Relaxed structures from a DFT study of these cases, among others:
- the reaction Al(NMe2)2* + F* + HNMe2(g) → Al(NMe2)3* + HF(g) at a top Al atom (originally bonded to 3 F and 3 O) on fluorinated α-Al2O3(0001), with 10.2 F per nm²
- the reaction Al(NMe2)3* → Al vacancy + Al(NMe2)3(g) at a top Al atom (originally bonded to 3 F and 3 O) on fluorinated α-Al2O3(0001), with 10.2 F per nm²
- the reaction Al* + 3 F* → Al vacancy + AlF3(g) at a top Al atom (originally bonded to 3 F and 3 O) on fluorinated α-Al2O3(0001), with 10.2 F per nm²
- the reaction Al* + 3 F* + 3 HNMe2(g) → Al vacancy + Al(NMe2)3(g) + 3 HF(g) at a top Al atom (originally bonded to 3 F and 3 O) on fluorinated α-Al2O3(0001), with 10.2 F per nm²
- gaseous Al(NMe2)3
- the reaction Al(NMe2)2* + F* + Ga(NMe2)3(g) → Al(NMe2)3* + GaF(NMe2)2(g) at a top Al atom (originally bonded to 3 F and 3 O) on fluorinated α-Al2O3(0001), with 10.2 F per nm²
- the reaction Al* + 3 F* + 3 Ga(NMe2)3(g) → Al vacancy + Al(NMe2)3(g) + 3 GaF(NMe2)2(g) at a top Al atom (originally bonded to 3 F and 3 O) on fluorinated α-Al2O3(0001), with 10.2 F per nm²
- a top Al atom (originally bonded to 3 F and 3 O) carrying 2 NMe2 (the surface has 2 F fewer) on fluorinated α-Al2O3(0001), with 10.2 F per nm²

They can include metastable forms and reference structures, such as a clean host or a free molecule. Learned potentials proposed many of the starting structures, and made any amorphous part.

A slab (Al56C6F25H18N3O70), relaxed in r2SCAN+rVV10 with the first 42 atoms held:
178
Lattice="12.5758 0 0 -6.2879 10.891 0 0 0 30" pbc="T T F"
F 8.126 1.446 6.001
F 3.639 3.002 6.001
F -0.848 4.56 6
F 7.23 6.113 6.001
F 2.74 7.672 6
F -1.755 9.225 6
F 6.331 10.783 6
Al 0.031 0.167 7.603
Al 8.114 1.724 7.604
Al 3.624 3.28 7.603
Al -0.867 4.836 7.604
Al 7.217 6.391 7.604
Al 2.726 7.947 7.604
Al -1.766 9.503 7.603
F 8.436 0.029 8.319
F 3.944 1.584 8.319
F -0.547 3.14 8.318
F 7.538 4.697 8.318
F 3.046 6.253 8.318
F -1.445 7.808 8.318
F 6.639 9.364 8.318
O 11.106 0.622 8.385
O 1.325 1.072 8.357
O 6.614 2.178 8.385
O 9.409 2.628 8.357
O 2.123 3.734 8.385
O 4.918 4.184 8.357
O -2.368 5.29 8.385
O 0.427 5.74 8.357
O 5.716 6.846 8.385
O -4.065 7.295 8.357
O 1.225 8.402 8.385
O 4.02 8.852 8.357
O -3.267 9.957 8.384
O -0.472 10.407 8.357
Al 5.508 1.033 9.221
Al 1.017 2.589 9.221
Al 9.102 4.145 9.221
Al 4.61 5.701 9.221
Al 0.118 7.257 9.221
Al -4.372 8.813 9.221
Al 3.712 10.369 9.221
Al 2.666 0.473 9.535
Al 10.734 2.026 9.548
Al 6.272 3.581 9.545
Al 1.761 5.139 9.535
Al -2.727 6.691 9.54
Al 5.357 8.246 9.541
Al 0.877 9.812 9.545
O 4.296 0.108 10.479
O 6.81 0.521 10.503
O 9.609 0.886 10.472
O -0.209 1.681 10.453
O 2.329 2.095 10.495
O 5.136 2.457 10.471
O 7.882 3.215 10.467
O 10.411 3.639 10.476
O 0.627 4.018 10.492
O 3.386 4.769 10.466
O 5.913 5.195 10.485
O 8.717 5.57 10.461
O -1.105 6.345 10.451
O 1.432 6.74 10.472
O 4.219 7.113 10.468
O 6.988 7.896 10.458
O -3.069 8.333 10.489
O -0.263 8.698 10.479
O 2.499 9.44 10.459
O 5.022 9.846 10.472
O -4.75 10.25 10.482
Al 12.554 0.017 11.269
Al 8.113 1.556 11.346
Al 3.635 3.13 11.264
Al -0.93 4.69 11.316
Al 7.216 6.234 11.293
Al 2.703 7.795 11.283
Al -1.775 9.355 11.288
Al 5.446 1.025 11.843
Al 0.832 2.634 11.812
Al 8.955 4.12 11.844
Al 4.513 5.689 11.813
Al -0.009 7.269 11.802
Al -4.483 8.814 11.809
Al 3.552 10.354 11.847
O 11.187 0.472 12.608
O 1.063 0.965 12.577
O 3.893 1.668 12.614
O 9.218 2.481 12.613
O 7.446 4.811 12.63
O -2.327 5.156 12.639
O 0.163 5.599 12.589
O 5.784 6.733 12.63
O 8.306 7.19 12.613
O -1.548 7.897 12.589
O 1.319 8.228 12.595
O 3.836 8.666 12.64
O 6.602 9.481 12.645
O 8.332 0.085 12.675
O 6.704 2.036 12.671
O -0.642 3.244 12.709
O 2.19 3.616 12.719
O 4.688 4.05 12.662
O 3.002 6.283 12.671
O -3.165 9.894 12.703
O -0.711 10.336 12.791
Al 2.614 0.623 13.321
Al 1.697 5.253 13.417
Al 5.467 8.338 13.544
Al -2.684 6.759 13.623
Al 10.777 2.065 13.703
Al 6.384 3.633 13.654
Al 0.929 9.882 13.838
Al 8.104 1.541 13.949
Al 3.629 3.032 13.861
Al 7.145 6.22 13.876
Al 2.598 7.713 13.855
Al -1.701 9.177 13.872
Al 6.177 10.87 13.874
Al -1.094 4.632 13.964
O 2.523 1.859 14.695
F 5.121 2.699 14.72
O 7.764 3.131 14.713
F 8.689 5.873 14.681
O -1.271 6.211 14.724
O 1.533 6.524 14.702
O 6.78 7.743 14.748
O 2.375 9.185 14.749
F -4.748 10.368 14.746
O 9.676 1.066 14.756
O -0.291 1.482 14.765
F 0.673 4.077 14.794
O 6.034 5.11 14.757
O -2.967 8.304 14.753
O -0.248 8.82 14.783
O 5.133 9.713 14.752
O 10.508 3.488 14.881
F 4.163 7.151 14.855
O 7.198 0.426 15.034
F 3.349 4.533 14.958
Al 3.58 10.305 15.313
Al 0.018 7.187 15.442
Al 1.001 2.382 15.459
Al -4.507 8.661 15.477
Al 4.645 5.609 15.597
Al 9.012 3.529 15.891
H 4.921 0.162 16.18
H 6.169 2.772 16.644
Al 7.673 0.531 16.783
F 9.175 4.842 16.907
F 1.073 2.595 17.081
F 0.133 7.171 17.09
F -4.619 9.008 17.076
N 3.08 10.402 17.121
F 4.491 5.722 17.214
H -1.721 9.663 17.244
C -1.333 10.693 17.218
H 10.899 0.986 17.32
N 8.182 2.359 17.264
H 1.858 8.662 17.351
C 6.832 2.993 17.476
H 3.611 8.354 17.463
H 6.937 4.077 17.582
C 2.807 9.058 17.705
H 5.106 10.23 17.735
N 0.017 10.774 17.73
C 10.571 0.061 17.799
H 4.254 0.425 17.797
H 6.382 2.594 18.387
H 9.948 2.415 18.477
C 8.872 2.519 18.575
H 2.757 9.131 18.794
H 10.385 0.255 18.856
H 8.682 3.522 18.958
C 0.074 10.346 19.11
H -0.196 9.285 19.221
H 8.505 1.794 19.309
H 1.081 10.473 19.519
H 5.679 0.037 19.748

A slab (Al56C6F25H18N3O70), relaxed in r2SCAN+rVV10 with the first 42 atoms held:
178
Lattice="12.5758 0 0 -6.2879 10.891 0 0 0 30" pbc="T T F"
F 8.126 1.446 6.001
F 3.639 3.002 6.001
F -0.848 4.56 6
F 7.23 6.113 6.001
F 2.74 7.672 6
F -1.755 9.225 6
F 6.331 10.783 6
Al 0.031 0.167 7.603
Al 8.114 1.724 7.604
Al 3.624 3.28 7.603
Al -0.867 4.836 7.604
Al 7.217 6.391 7.604
Al 2.726 7.947 7.604
Al -1.766 9.503 7.603
F 8.436 0.029 8.319
F 3.944 1.584 8.319
F -0.547 3.14 8.318
F 7.538 4.697 8.318
F 3.046 6.253 8.318
F -1.445 7.808 8.318
F 6.639 9.364 8.318
O 11.106 0.622 8.385
O 1.325 1.072 8.357
O 6.614 2.178 8.385
O 9.409 2.628 8.357
O 2.123 3.734 8.385
O 4.918 4.184 8.357
O -2.368 5.29 8.385
O 0.427 5.74 8.357
O 5.716 6.846 8.385
O -4.065 7.295 8.357
O 1.225 8.402 8.385
O 4.02 8.852 8.357
O -3.267 9.957 8.384
O -0.472 10.407 8.357
Al 5.508 1.033 9.221
Al 1.017 2.589 9.221
Al 9.102 4.145 9.221
Al 4.61 5.701 9.221
Al 0.118 7.257 9.221
Al -4.372 8.813 9.221
Al 3.712 10.369 9.221
Al 2.664 0.473 9.535
Al 10.737 2.026 9.543
Al 6.259 3.58 9.543
Al 1.767 5.142 9.535
Al -2.724 6.691 9.542
Al 5.354 8.246 9.546
Al 0.88 9.81 9.545
O -0.211 1.677 10.448
O 4.293 0.101 10.484
O 6.808 0.519 10.493
O 9.606 0.893 10.468
O 2.327 2.081 10.477
O 5.121 2.456 10.465
O 7.879 3.227 10.458
O 10.409 3.647 10.473
O 0.622 4.018 10.468
O 3.387 4.78 10.458
O 5.915 5.193 10.484
O 8.715 5.575 10.469
O -1.098 6.344 10.46
O 1.43 6.746 10.483
O 4.223 7.12 10.473
O 6.999 7.888 10.476
O -3.068 8.326 10.507
O -0.257 8.696 10.479
O 2.502 9.44 10.465
O 5.024 9.847 10.471
O -4.748 10.24 10.487
Al 12.555 0.011 11.27
Al 8.098 1.566 11.313
Al 3.609 3.136 11.273
Al -0.907 4.686 11.295
Al 7.201 6.224 11.294
Al 2.71 7.795 11.316
Al -1.76 9.353 11.285
Al 5.427 1.032 11.84
Al 0.837 2.627 11.792
Al 8.959 4.137 11.823
Al 4.502 5.703 11.824
Al 0.035 7.262 11.816
Al -4.488 8.805 11.831
Al 3.548 10.357 11.847
O 11.178 0.481 12.604
O 1.054 0.956 12.57
O 3.89 1.674 12.624
O 6.688 2.049 12.634
O 9.213 2.506 12.599
O 2.176 3.585 12.626
O 4.683 4.06 12.643
O -2.322 5.178 12.637
O 0.204 5.584 12.623
O 5.798 6.741 12.623
O -1.517 7.908 12.593
O 1.324 8.255 12.623
O 8.327 0.099 12.667
O -0.644 3.248 12.67
O 7.456 4.816 12.653
O 3.002 6.323 12.667
O 8.338 7.152 12.672
O 3.839 8.688 12.659
O 6.592 9.475 12.659
O -3.169 9.889 12.729
O -0.714 10.346 12.797
Al 2.609 0.638 13.316
Al 1.799 5.227 13.512
Al 6.284 3.661 13.642
Al -2.625 6.78 13.577
Al 5.444 8.337 13.586
Al 10.788 2.087 13.667
Al 8.087 1.552 13.87
Al 3.582 3.066 13.877
Al -0.991 4.681 13.897
Al 7.125 6.214 13.873
Al 2.616 7.728 13.905
Al -1.713 9.195 13.875
Al 0.928 9.904 13.867
Al 6.168 10.879 13.876
O 9.659 1.138 14.739
O -0.31 1.511 14.743
O 2.492 1.852 14.69
F 5.077 2.748 14.733
O 7.669 3.107 14.658
F 3.052 4.538 14.684
O -1.285 6.224 14.728
O 1.498 6.583 14.717
O 6.826 7.756 14.72
O -2.971 8.254 14.744
O -2.042 3.582 14.812
F 0.612 4.078 14.793
O 6.028 5.154 14.786
O -0.276 8.875 14.826
O 2.379 9.224 14.781
O 5.119 9.749 14.78
F -4.762 10.368 14.761
F 8.67 5.616 14.946
F 4.221 7.201 14.88
O 7.215 0.495 15.032
Al 3.561 10.376 15.334
Al 0.988 2.392 15.461
Al 8.967 3.827 15.495
Al 0.005 7.224 15.452
Al -4.498 8.682 15.488
Al 5.083 5.962 16.014
H 5.007 0.538 16.251
Al 7.788 1.017 16.681
H 6.434 3.531 16.929
F 4.036 5.054 16.904
F 0.951 2.571 17.089
N 8.507 3.039 17.147
F 5.937 6.905 17.08
F 0.013 7.184 17.105
F -4.458 9.046 17.084
N 3.014 10.688 17.121
C 5.047 0.552 17.344
H 11.035 1.025 17.306
H 1.537 9.161 17.341
C 7.251 3.71 17.627
H 4.373 1.353 17.687
H 7.407 4.789 17.746
H 3.191 8.652 17.746
H -1.644 10.49 17.717
C 10.526 0.226 17.847
N 6.412 0.763 17.783
C 2.471 9.476 17.799
H 10.513 2.935 17.867
H 4.931 10.273 17.934
C 9.522 3.214 18.218
H 9.556 4.261 18.534
H 6.956 3.304 18.594
H 10.296 0.571 18.857
H 2.28 9.691 18.852
H 9.273 2.617 19.098
C 6.513 0.768 19.223
H 7.546 0.937 19.546
H 5.893 1.552 19.687
H -0.099 10.701 19.657

A slab (Al56C6F25H18N3O70), relaxed in r2SCAN+rVV10 with the first 42 atoms held:
178
Lattice="12.5758 0 0 -6.2879 10.891 0 0 0 30" pbc="T T F"
F 8.126 1.446 6.001
F 3.639 3.002 6.001
F -0.848 4.56 6
F 7.23 6.113 6.001
F 2.74 7.672 6
F -1.755 9.225 6
F 6.331 10.783 6
Al 0.031 0.167 7.603
Al 8.114 1.724 7.604
Al 3.624 3.28 7.603
Al -0.867 4.836 7.604
Al 7.217 6.391 7.604
Al 2.726 7.947 7.604
Al -1.766 9.503 7.603
F 8.436 0.029 8.319
F 3.944 1.584 8.319
F -0.547 3.14 8.318
F 7.538 4.697 8.318
F 3.046 6.253 8.318
F -1.445 7.808 8.318
F 6.639 9.364 8.318
O 11.106 0.622 8.385
O 1.325 1.072 8.357
O 6.614 2.178 8.385
O 9.409 2.628 8.357
O 2.123 3.734 8.385
O 4.918 4.184 8.357
O -2.368 5.29 8.385
O 0.427 5.74 8.357
O 5.716 6.846 8.385
O -4.065 7.295 8.357
O 1.225 8.402 8.385
O 4.02 8.852 8.357
O -3.267 9.957 8.384
O -0.472 10.407 8.357
Al 5.508 1.033 9.221
Al 1.017 2.589 9.221
Al 9.102 4.145 9.221
Al 4.61 5.701 9.221
Al 0.118 7.257 9.221
Al -4.372 8.813 9.221
Al 3.712 10.369 9.221
Al 2.667 0.477 9.544
Al 10.751 2.028 9.538
Al 1.77 5.135 9.543
Al -2.728 6.693 9.537
Al 5.361 8.248 9.538
Al 0.868 9.809 9.538
Al 6.245 3.579 9.551
O 4.297 0.108 10.476
O 6.816 0.517 10.488
O 9.611 0.905 10.469
O -0.205 1.67 10.457
O 2.324 2.083 10.49
O 5.115 2.45 10.485
O 7.877 3.229 10.465
O 10.407 3.648 10.485
O 0.629 4.013 10.469
O 3.387 4.781 10.464
O 5.919 5.193 10.478
O 8.715 5.57 10.478
O -1.11 6.337 10.465
O 1.423 6.757 10.485
O 4.224 7.124 10.464
O 6.994 7.883 10.464
O -3.063 8.302 10.489
O -0.268 8.687 10.474
O 2.496 9.443 10.465
O 5.018 9.864 10.481
O -4.751 10.237 10.462
Al 0.028 0.017 11.284
Al 8.082 1.573 11.285
Al 3.598 3.124 11.343
Al -0.879 4.679 11.284
Al 7.19 6.227 11.299
Al 2.718 7.781 11.292
Al -1.784 9.352 11.288
Al 0.898 2.597 11.834
Al 8.953 4.167 11.814
Al 4.466 5.686 11.819
Al 0 7.255 11.804
Al -4.483 8.804 11.815
Al 3.597 10.359 11.794
Al 5.355 1.048 11.863
O 8.389 0.142 12.648
O 11.176 0.498 12.618
O 1.067 0.957 12.646
O 6.688 2.039 12.647
O 9.197 2.527 12.624
O 2.193 3.613 12.637
O 4.695 4.057 12.625
O 0.197 5.614 12.61
O 5.769 6.73 12.611
O 1.282 8.302 12.629
O 3.798 8.702 12.635
O 6.572 9.464 12.596
O -3.19 9.847 12.618
O 3.84 1.663 12.694
O -0.638 3.224 12.654
O 7.454 4.803 12.682
O -2.33 5.154 12.694
O 2.961 6.363 12.661
O 8.315 7.139 12.66
O -1.495 7.924 12.655
O -0.675 10.285 12.711
Al 10.781 2.067 13.498
Al 5.453 8.335 13.525
Al 0.966 9.895 13.525
Al 2.633 0.545 13.633
Al 6.245 3.652 13.634
Al 1.824 5.207 13.622
Al -2.631 6.81 13.578
Al 8.05 1.596 13.881
Al -0.922 4.669 13.876
Al 7.081 6.235 13.888
Al 2.606 7.791 13.891
Al -1.888 9.345 13.875
Al 6.234 10.841 13.887
Al 3.483 3.08 13.977
F 6.992 0.397 14.706
F 5.067 2.736 14.736
O 7.647 3.09 14.746
F 0.616 4.253 14.654
O 1.481 6.694 14.743
O 6.786 7.77 14.712
O -2.993 8.222 14.731
O 5.062 9.708 14.655
F -2.251 10.812 14.745
O 9.601 1.196 14.819
O 2.378 1.967 14.806
O -1.973 3.485 14.841
O 3.182 4.656 14.777
O 5.992 5.134 14.767
O -1.315 6.182 14.772
F 4.144 7.239 14.831
F -0.336 8.838 14.841
O 2.286 9.334 14.773
O -4.833 10.476 14.821
F 8.652 5.637 14.949
O -0.462 1.393 14.96
Al 3.601 10.371 15.297
Al 8.976 3.941 15.399
Al -4.533 8.797 15.432
Al 4.474 5.549 15.5
Al -0.028 7.129 15.48
Al 1.147 1.47 15.957
Al 10.848 1.991 16.293
H -0.016 4.569 16.614
N 10.387 0.07 17.035
N 9.33 3.305 17.116
F 4.466 5.781 17.131
F -0.059 7.279 17.12
F -4.575 8.627 17.078
F 1.895 0.674 17.224
H 7.54 2.156 17.183
N -0.077 2.519 17.25
H 6.131 10.247 17.162
H 1.487 3.986 17.318
C 0.395 3.93 17.382
H -1.883 4.933 17.39
H 4.904 9.002 17.361
H 8.309 0.331 17.457
C 5.146 10.048 17.578
C 8.089 2.864 17.799
C 9.923 4.394 17.94
C 2.915 10.807 17.918
H 7.433 3.724 17.972
H 2.726 9.745 18.106
H 9.149 5.115 18.219
H 0.101 4.34 18.349
C 0.015 1.983 18.634
H -0.122 0.913 18.664
H 5.211 10.143 18.664
H 8.313 2.416 18.768
H 9.362 0.401 18.885
H -2.214 4.003 18.86
H 1.004 2.186 19.046
H -0.731 2.466 19.276

A slab (Al56C6F25H18N3O70), relaxed in r2SCAN+rVV10 with the first 42 atoms held:
178
Lattice="12.5758 0 0 -6.2879 10.891 0 0 0 30" pbc="T T F"
F 8.126 1.446 6.001
F 3.639 3.002 6.001
F -0.848 4.56 6
F 7.23 6.113 6.001
F 2.74 7.672 6
F -1.755 9.225 6
F 6.331 10.783 6
Al 0.031 0.167 7.603
Al 8.114 1.724 7.604
Al 3.624 3.28 7.603
Al -0.867 4.836 7.604
Al 7.217 6.391 7.604
Al 2.726 7.947 7.604
Al -1.766 9.503 7.603
F 8.436 0.029 8.319
F 3.944 1.584 8.319
F -0.547 3.14 8.318
F 7.538 4.697 8.318
F 3.046 6.253 8.318
F -1.445 7.808 8.318
F 6.639 9.364 8.318
O 11.106 0.622 8.385
O 1.325 1.072 8.357
O 6.614 2.178 8.385
O 9.409 2.628 8.357
O 2.123 3.734 8.385
O 4.918 4.184 8.357
O -2.368 5.29 8.385
O 0.427 5.74 8.357
O 5.716 6.846 8.385
O -4.065 7.295 8.357
O 1.225 8.402 8.385
O 4.02 8.852 8.357
O -3.267 9.957 8.384
O -0.472 10.407 8.357
Al 5.508 1.033 9.221
Al 1.017 2.589 9.221
Al 9.102 4.145 9.221
Al 4.61 5.701 9.221
Al 0.118 7.257 9.221
Al -4.372 8.813 9.221
Al 3.712 10.369 9.221
Al 2.672 0.478 9.539
Al 10.746 2.032 9.54
Al 1.764 5.133 9.549
Al -2.729 6.69 9.539
Al 5.359 8.244 9.535
Al 0.869 9.809 9.539
Al 6.252 3.581 9.552
O 4.299 0.108 10.474
O 6.818 0.522 10.501
O 9.611 0.901 10.47
O -0.203 1.671 10.459
O 2.324 2.081 10.494
O 5.124 2.451 10.485
O 7.878 3.224 10.467
O 10.41 3.639 10.481
O 0.624 4.011 10.48
O 3.385 4.775 10.469
O 5.914 5.194 10.479
O 8.71 5.569 10.469
O -1.104 6.342 10.461
O 1.423 6.751 10.48
O 4.222 7.122 10.465
O 6.986 7.891 10.456
O -3.063 8.31 10.482
O -0.267 8.688 10.473
O 2.496 9.443 10.465
O 5.018 9.863 10.483
O -4.752 10.244 10.463
Al 0.022 0.024 11.257
Al 8.095 1.579 11.308
Al 3.605 3.123 11.333
Al -0.897 4.683 11.308
Al 7.19 6.226 11.302
Al 2.713 7.775 11.283
Al -1.779 9.349 11.28
Al 0.884 2.612 11.836
Al 8.952 4.168 11.829
Al 4.472 5.677 11.828
Al -0.015 7.239 11.812
Al -4.487 8.799 11.796
Al 3.593 10.362 11.793
Al 5.391 1.054 11.853
O 11.169 0.517 12.621
O 9.186 2.514 12.626
O 4.697 4.047 12.638
O -2.298 5.17 12.625
O 0.204 5.605 12.627
O 5.772 6.728 12.615
O 8.298 7.166 12.621
O 1.273 8.289 12.616
O 3.796 8.699 12.634
O 6.577 9.467 12.606
O -3.203 9.854 12.618
O 8.397 0.135 12.663
O 1.075 0.958 12.661
O 3.868 1.669 12.667
O 6.702 2.039 12.681
O -0.633 3.22 12.68
O 2.187 3.595 12.664
O 7.441 4.795 12.661
O 2.958 6.346 12.661
O -1.517 7.922 12.656
O -0.679 10.283 12.707
Al 2.694 0.555 13.534
Al 10.743 2.127 13.547
Al 5.45 8.309 13.522
Al 0.96 9.888 13.51
Al 1.801 5.188 13.643
Al -2.678 6.779 13.599
Al 6.301 3.653 13.686
Al 6.188 10.832 13.822
Al 8.069 1.611 13.933
Al -0.975 4.673 13.91
Al 7.118 6.224 13.9
Al 2.592 7.755 13.865
Al -1.883 9.322 13.867
Al 3.536 3.107 13.953
O 5.073 9.701 14.648
F 7.004 0.378 14.714
F 5.089 2.73 14.748
F 0.567 4.273 14.738
F 8.726 5.732 14.654
O 1.486 6.677 14.749
O 6.79 7.775 14.728
O -3.013 8.252 14.739
F -2.263 10.801 14.728
O 2.474 1.93 14.799
O 7.704 3.086 14.829
O 10.497 3.543 14.796
O 3.181 4.645 14.792
O 5.99 5.143 14.759
O -1.316 6.216 14.766
F 4.151 7.244 14.809
F -0.345 8.837 14.84
O 2.247 9.279 14.753
O 9.632 1.132 14.855
O -0.48 1.42 14.94
O -4.877 10.536 14.894
Al 3.563 10.283 15.235
Al -4.539 8.791 15.431
Al 4.48 5.553 15.503
Al -0.022 7.123 15.481
Al 1.167 1.295 15.692
Al 8.956 3.938 15.736
Al 10.913 1.643 16.384
H 1.04 3.774 16.769
F 8.225 4.968 16.856
H -1.028 4.355 16.997
N 3.977 10.719 17.027
F 4.39 5.847 17.123
F -0.015 7.305 17.12
F -4.569 8.988 17.085
H 8.198 0.369 17.174
H 5.804 9.629 17.183
N 9.905 3.009 17.259
N 0.493 1.773 17.359
H 4.362 8.69 17.538
C 1.166 3.092 17.607
C -1.769 4.093 17.749
H 2.285 9.609 17.668
C 4.826 9.676 17.651
C 2.644 10.643 17.694
H 2.24 2.939 17.758
H -2.357 4.983 17.981
H 8.114 2.176 18.059
C 8.986 2.732 18.389
H -5.683 10.797 18.389
H 0.773 3.565 18.507
C 0.722 0.966 18.578
H 8.986 0.063 18.737
H -1.255 3.773 18.658
H 4.945 9.863 18.721
H 8.632 3.683 18.785
H 1.741 1.119 18.946
H 9.49 2.182 19.19
H 0.034 1.276 19.372

A slab (Al56C6F25H18N3O70), relaxed in r2SCAN+rVV10 with the first 42 atoms held:
178
Lattice="12.5758 0 0 -6.2879 10.891 0 0 0 30" pbc="T T F"
F 8.126 1.446 6.001
F 3.639 3.002 6.001
F -0.848 4.56 6
F 7.23 6.113 6.001
F 2.74 7.672 6
F -1.755 9.225 6
F 6.331 10.783 6
Al 0.031 0.167 7.603
Al 8.114 1.724 7.604
Al 3.624 3.28 7.603
Al -0.867 4.836 7.604
Al 7.217 6.391 7.604
Al 2.726 7.947 7.604
Al -1.766 9.503 7.603
F 8.436 0.029 8.319
F 3.944 1.584 8.319
F -0.547 3.14 8.318
F 7.538 4.697 8.318
F 3.046 6.253 8.318
F -1.445 7.808 8.318
F 6.639 9.364 8.318
O 11.106 0.622 8.385
O 1.325 1.072 8.357
O 6.614 2.178 8.385
O 9.409 2.628 8.357
O 2.123 3.734 8.385
O 4.918 4.184 8.357
O -2.368 5.29 8.385
O 0.427 5.74 8.357
O 5.716 6.846 8.385
O -4.065 7.295 8.357
O 1.225 8.402 8.385
O 4.02 8.852 8.357
O -3.267 9.957 8.384
O -0.472 10.407 8.357
Al 5.508 1.033 9.221
Al 1.017 2.589 9.221
Al 9.102 4.145 9.221
Al 4.61 5.701 9.221
Al 0.118 7.257 9.221
Al -4.372 8.813 9.221
Al 3.712 10.369 9.221
Al 2.671 0.477 9.542
Al 10.75 2.031 9.537
Al 6.249 3.583 9.548
Al 1.766 5.133 9.549
Al -2.727 6.693 9.538
Al 5.359 8.246 9.539
Al 0.868 9.806 9.539
O 4.3 0.105 10.472
O 6.816 0.52 10.495
O 9.615 0.903 10.473
O -0.203 1.666 10.466
O 2.324 2.081 10.494
O 5.124 2.451 10.479
O 7.873 3.228 10.456
O 10.411 3.64 10.48
O 0.624 4.01 10.477
O 3.387 4.777 10.466
O 5.914 5.197 10.476
O 8.71 5.572 10.47
O -1.106 6.339 10.462
O 1.422 6.75 10.482
O 4.222 7.125 10.465
O 6.986 7.895 10.459
O -3.062 8.307 10.483
O -0.266 8.685 10.473
O 2.497 9.442 10.464
O 5.019 9.868 10.493
O -4.75 10.243 10.469
Al 0.03 0.019 11.287
Al 8.085 1.577 11.288
Al 3.609 3.123 11.333
Al -0.893 4.684 11.304
Al 7.185 6.233 11.3
Al 2.713 7.775 11.288
Al -1.778 9.346 11.283
Al 0.899 2.605 11.834
Al 8.939 4.182 11.813
Al 4.47 5.681 11.829
Al -0.009 7.235 11.814
Al -4.486 8.802 11.807
Al 3.594 10.359 11.797
Al 5.383 1.048 11.852
O 8.386 0.138 12.646
O 11.178 0.521 12.648
O 9.157 2.524 12.589
O 4.7 4.05 12.632
O -2.299 5.147 12.637
O 0.201 5.595 12.629
O 5.772 6.736 12.613
O 8.304 7.158 12.624
O 1.279 8.287 12.616
O 3.801 8.705 12.641
O 6.584 9.481 12.625
O -3.195 9.849 12.62
O 1.07 0.96 12.674
O 3.869 1.666 12.657
O 6.691 2.043 12.674
O -0.629 3.211 12.672
O 2.191 3.602 12.653
O 7.436 4.798 12.656
O 2.958 6.35 12.66
O -1.511 7.911 12.657
O -0.675 10.276 12.702
Al 10.702 2.13 13.426
Al 5.459 8.323 13.53
Al 0.964 9.884 13.508
Al 2.695 0.554 13.55
Al 1.805 5.183 13.648
Al -2.665 6.77 13.596
Al 6.29 3.661 13.679
Al 8.038 1.615 13.91
Al -0.962 4.643 13.917
Al 7.111 6.228 13.893
Al 2.596 7.752 13.873
Al -1.879 9.315 13.872
Al 6.217 10.861 13.898
Al 3.533 3.1 13.953
F 7.002 0.378 14.709
F 5.095 2.731 14.74
F 0.573 4.259 14.746
F 8.733 5.695 14.659
O 1.481 6.673 14.746
O 6.8 7.772 14.723
O -3.003 8.23 14.736
O 5.085 9.701 14.673
F -2.24 10.796 14.728
O 9.618 1.11 14.765
O 2.472 1.927 14.759
O 7.717 3.094 14.823
O 10.497 3.459 14.787
O 3.189 4.648 14.781
O 5.992 5.144 14.756
O -1.321 6.179 14.775
F 4.152 7.243 14.813
F -0.341 8.819 14.834
O 2.253 9.282 14.756
O -4.832 10.522 14.912
O -0.413 1.392 15.126
Al 3.575 10.265 15.267
Al -4.527 8.777 15.443
Al 4.482 5.548 15.512
Al -0.029 7.103 15.488
Al 8.919 4.026 15.735
Al 1.286 1.28 15.829
Al 10.688 1.778 16.136
H -0.817 4.218 16.831
H 1.635 3.728 16.916
F 8.188 5.016 16.881
N 10.23 0.005 17.004
F 4.395 5.832 17.129
F -0.035 7.3 17.121
F -4.556 8.909 17.097
H 8.135 0.392 17.201
N 9.955 3.119 17.224
H 5.921 10.16 17.214
N 1.274 1.73 17.558
C -1.556 4.093 17.621
C 2.648 10.758 17.729
C 1.793 3.084 17.784
H -2.001 5.065 17.849
H 2.368 9.701 17.796
C 4.983 10.176 17.764
H 4.692 9.135 17.94
H 2.871 3.078 17.994
H 8.212 2.369 18.177
C 9.132 2.891 18.429
H -1.037 3.727 18.509
H -4.97 10.741 18.527
H 1.298 3.555 18.642
H 9.004 0.259 18.742
C 1.537 0.897 18.722
H 5.152 10.656 18.731
H 8.853 3.856 18.85
H 2.594 0.957 19.018
H 9.685 2.321 19.181
H 0.943 1.229 19.584
